Relaxed surfaces of CsAgZrS3 (Cmcm)

Miller indices refer to the conventional cell with roughly a = 3.8 Å, b = 15.1 Å, c = 10.2 Å. A slab's termination, or an adsorbate's site, needn't be the most stable one. Unless it was free, the lattice is the bulk crystal's, which may come from another functional.

A (130) slab (8 Ag, 8 Cs, 24 S and 8 Zr atoms), relaxed in r2SCAN+rVV10 with the first 22 atoms held:
48
Lattice="9.6127 0 0 0 10.1266 0 0 0 27.8008" pbc="T T F"
Cs 8.137 7.595 11.659
S 1.972 7.595 11.843
S 5.216 5.373 11.873
S 5.216 9.816 11.873
Zr 2.66 0 12.361
Zr 2.66 5.063 12.361
S 0.104 0.31 12.849
S 0.104 4.753 12.849
S 3.348 2.532 12.879
Cs 6.796 2.532 13.062
Ag 0.906 2.532 13.453
Ag 2.096 7.595 14.348
Cs 5.819 7.595 14.739
S 9.267 7.595 14.922
S 2.899 5.373 14.952
S 2.899 9.816 14.952
Zr 0.343 0 15.44
Zr 0.343 5.063 15.44
S 7.399 0.31 15.928
S 7.399 4.753 15.928
S 1.031 2.532 15.958
Cs 4.479 2.532 16.141
Cs 0.859 7.595 8.438
Ag 6.724 7.595 8.46
S 4.257 7.595 8.625
S 7.42 5.347 8.846
S 7.42 9.843 8.846
S 5.451 2.532 9.141
Zr 5.073 5.071 9.438
Zr 5.073 10.119 9.438
Cs 9.176 2.532 9.666
S 2.435 0.269 9.813
S 2.435 4.794 9.813
Ag 3.239 2.532 10.366
Ag 4.375 7.595 11.131
Ag 8.24 2.532 16.669
Ag 9.377 7.595 17.435
S 0.568 5.332 17.988
S 0.568 9.858 17.988
Cs 3.439 7.595 18.135
Zr 7.542 0.008 18.363
Zr 7.542 5.056 18.363
S 7.164 7.595 18.66
S 5.195 0.284 18.955
S 5.195 4.779 18.955
S 8.359 2.532 19.176
Ag 5.892 2.532 19.341
Cs 2.144 2.532 19.363

A (152) slab (10 Ag, 10 Cs, 30 S and 10 Zr atoms), relaxed in r2SCAN+rVV10 with the first 18 atoms held:
60
Lattice="12.3212 0 0 6.027 11.2085 0 0 0 26.1136" pbc="T T F"
Cs 13.137 9.672 11.349
Ag 5.252 4.038 11.413
S 2.744 4.061 11.363
Ag 16.644 9.112 12.531
Cs 8.759 3.477 12.595
S 6.831 9.088 12.58
S 9.991 0.247 12.773
S 13.005 6.412 13.039
Zr 0.267 0.456 13.057
S 5.878 5.708 13.074
Zr 3.281 6.06 13.057
S 2.864 0.664 13.34
S 12.051 3.032 13.533
Cs 10.124 8.643 13.519
Ag 2.238 3.008 13.583
Ag 13.631 8.082 14.701
Cs 5.745 2.447 14.765
S 16.139 8.058 14.751
S 7.045 0.577 7.547
S 10.358 6.633 7.719
Cs 3.009 5.363 8.059
S 3.83 2.144 8.541
Ag 8.629 5.023 8.541
Ag 11.064 10.928 8.454
S 6.668 8.336 8.71
Cs 16.273 10.958 8.77
Zr 6.59 2.42 9.075
S 6.08 4.994 9.175
Zr 9.065 7.974 9.166
S 8.97 2.729 9.423
Cs 11.784 4.542 10.314
S 9.867 10.014 10.306
Ag 7.254 10.159 10.285
S 13 1.281 10.613
Zr 3.246 1.594 10.819
S 15.984 7.423 10.851
Zr 6.233 7.108 10.978
S 8.76 6.559 11.095
S 5.869 1.633 11.364
S 13.013 10.487 14.75
S 10.123 5.561 15.018
Zr 12.65 5.011 15.136
S 2.899 4.697 15.262
Zr 15.637 10.526 15.295
S 5.883 10.839 15.5
Ag 11.629 1.961 15.829
S 9.016 2.106 15.808
Cs 7.098 7.578 15.799
S 9.913 9.391 16.691
Zr 9.817 4.146 16.947
S 12.802 7.126 16.939
Zr 12.293 9.7 17.038
Cs 2.609 1.162 17.343
S 12.214 3.783 17.404
Ag 10.254 7.097 17.573
S 15.052 9.976 17.572
Ag 7.819 1.192 17.659
Cs 15.874 6.756 18.055
S 8.525 5.487 18.394
S 5.811 0.334 18.567

A (150) slab (10 Ag, 10 Cs, 30 S and 10 Zr atoms), relaxed in r2SCAN+rVV10 with the first 22 atoms held:
60
Lattice="10.1266 0 0 0 12.3212 0 0 0 29.4144" pbc="T T F"
S 5.373 6.443 12.472
S 9.816 6.443 12.472
Ag 2.532 11.011 12.924
Cs 7.595 3.562 12.994
S 2.532 8.503 12.979
S 7.595 0.27 14.034
Cs 2.532 5.211 14.018
Ag 7.595 10.083 14.088
S 0.31 2.33 14.541
S 4.753 2.33 14.541
Zr 0 12.054 14.707
Zr 5.063 12.054 14.707
S 5.373 9.457 14.874
S 9.816 9.457 14.874
Ag 2.532 1.704 15.326
Cs 7.595 6.576 15.397
S 2.532 11.517 15.381
S 7.595 3.283 16.436
Cs 2.532 8.224 16.42
Ag 7.595 0.775 16.491
S 0.31 5.343 16.943
S 4.753 5.343 16.943
Cs 7.595 9.602 8.192
S 7.595 6.512 9.092
Ag 7.595 4.075 9.543
S 0.258 8.612 9.753
S 4.805 8.612 9.753
S 2.532 5.569 9.944
S 5.335 3.533 10.054
S 9.855 3.533 10.054
Zr 5.064 5.965 10.106
Zr 10.126 5.965 10.106
Ag 2.532 8.086 10.492
Cs 7.595 0.573 10.635
Cs 2.532 2.127 11.352
Ag 7.595 7.049 11.548
S 7.595 9.566 11.626
S 0.313 11.672 12.135
S 4.75 11.672 12.135
Zr 0.047 9.142 12.234
Zr 5.016 9.142 12.234
Zr 5.111 2.645 17.18
Zr 10.079 2.645 17.18
S 5.376 0.114 17.279
S 9.814 0.114 17.279
S 2.532 2.221 17.789
Ag 2.532 4.738 17.866
Cs 7.595 9.66 18.063
Cs 2.532 11.214 18.779
Ag 7.595 3.701 18.923
Zr 0.001 5.822 19.308
Zr 5.062 5.822 19.308
S 0.272 8.254 19.36
S 4.792 8.254 19.36
S 7.595 6.218 19.47
S 5.321 3.175 19.661
S 9.869 3.175 19.661
Ag 2.532 7.711 19.872
S 2.532 5.275 20.323
Cs 2.532 2.185 21.222

A (131) slab (8 Ag, 8 Cs, 24 S and 8 Zr atoms), relaxed in r2SCAN+rVV10 with the first 18 atoms held:
48
Lattice="9.6127 0 0 2.3175 10.5843 0 0 0 27.624" pbc="T T F"
Cs 8.137 4.783 11.578
S 1.972 4.73 11.753
Ag 3.224 10.002 11.82
S 9.716 1.719 11.889
S 5.216 6.847 12.428
Zr 2.66 7.001 12.985
S 9.716 7.156 13.542
S 2.899 1.7 14.082
Ag 2.096 4.001 14.15
S 3.348 9.273 14.217
Cs 6.796 9.219 14.393
Zr 0.343 1.261 14.458
Cs 5.819 3.888 14.524
S 9.267 3.834 14.699
S 7.399 0.823 14.835
Ag 10.519 9.106 14.766
S 2.899 5.951 15.374
Zr 9.955 6.106 15.931
S 5.457 1.158 7.283
Cs 9.252 0.675 8.257
S 7.598 3.529 8.469
Cs 10.56 5.592 8.493
Ag 6.776 5.76 8.453
Zr 5.183 3.058 8.726
S 4.323 5.705 8.675
Ag 6.734 10.21 8.738
S 2.512 2.527 8.994
S 7.475 7.82 9.441
Zr 5.096 7.799 10.198
S 2.468 8.037 10.558
S 5.595 10.191 10.974
Ag 4.381 4.924 11.098
S 5.231 2.591 11.21
Zr 2.598 2.216 11.394
Cs 9.168 10.113 11.395
S 7.407 6.36 16.321
S 0.476 0.734 17.004
Ag 9.395 3.052 17.106
Zr 7.424 0.315 17.201
S 10.398 8.411 17.249
S 7.404 10.455 17.583
Cs 3.372 2.77 17.77
Cs 4.301 8.247 17.754
S 6.96 2.799 18.106
S 10.177 5.119 18.295
Zr 7.712 5.149 18.415
Ag 7.997 8.229 18.486
S 6.823 6.629 19.995

A (010) slab (4 Ag, 4 Cs, 12 S and 4 Zr atoms), relaxed in r2SCAN+rVV10 with the first 10 atoms held:
24
Lattice="3.8538 0 0 0 10.1266 0 0 0 31.513" pbc="T T F"
Ag 0 2.532 12.661
S 1.927 7.595 12.778
S 0 0.31 13.665
S 0 4.753 13.665
Cs 0 7.595 15.643
Cs 1.927 2.532 15.87
S 1.927 5.373 17.848
S 1.927 9.816 17.848
S 0 2.532 18.735
Ag 1.927 7.595 18.852
Cs 0 2.532 8.504
S 0 5.354 10.18
S 0 9.836 10.18
S 1.927 2.532 11.072
Ag 0 7.595 11.103
Zr 1.927 5.108 11.918
Zr 1.927 10.082 11.918
Zr 0 0.045 19.595
Zr 0 5.018 19.595
Ag 1.927 2.532 20.41
S 0 7.595 20.441
S 1.927 0.29 21.333
S 1.927 4.773 21.333
Cs 1.927 7.595 23.009

A (112) slab (8 Ag, 8 Cs, 24 S and 8 Zr atoms), relaxed in r2SCAN+rVV10 with the first 18 atoms held:
48
Lattice="7.9183 0 0 1.8756 12.5872 0 0 0 28.7463" pbc="T T F"
Cs 1.959 1.099 12.14
Ag 5.789 6.961 12.724
Zr 6.043 3.707 12.87
Zr 6.981 10 12.87
Ag 6.296 0.452 13.015
Cs 2.208 6.315 13.599
S 4.815 8.894 13.847
S 3.877 3.099 14.215
S 6.145 12.162 14.204
S 7.27 2.094 14.531
S 6.878 5.619 14.542
S 8.208 8.887 14.9
Cs 2.897 11.466 15.147
Ag 4.852 4.741 15.731
Zr 5.105 1.487 15.877
Zr 6.043 7.78 15.877
Ag 7.234 10.819 16.023
Cs 1.27 4.095 16.606
S 7.612 4.461 8.173
S 8.972 12.441 8.243
Cs 3.149 4.123 8.459
S 5.214 7.078 8.484
Ag 6.997 2.245 8.91
Cs 2.496 9.202 9.073
Ag 6.058 8.801 9.9
Zr 6.732 5.829 9.97
Zr 7.71 12.269 10.21
S 5.651 10.994 10.767
S 5.289 1.878 11.001
S 4.673 5.217 11.349
S 7.849 7.773 11.342
S 8.061 4.123 11.596
S 9.131 11.065 11.851
S 3.892 6.716 16.895
S 3.087 1.07 17.15
S 5.174 10.008 17.404
S 8.35 12.564 17.398
S 5.859 3.315 17.745
S 7.372 6.787 17.979
Zr 5.314 5.512 18.536
Ag 6.966 8.979 18.847
Zr 6.291 11.952 18.776
Cs 2.609 8.579 19.674
Ag 4.151 2.948 19.836
Cs 7.999 1.07 20.288
S 7.809 10.702 20.263
S 4.051 5.34 20.503
S 3.535 0.733 20.574
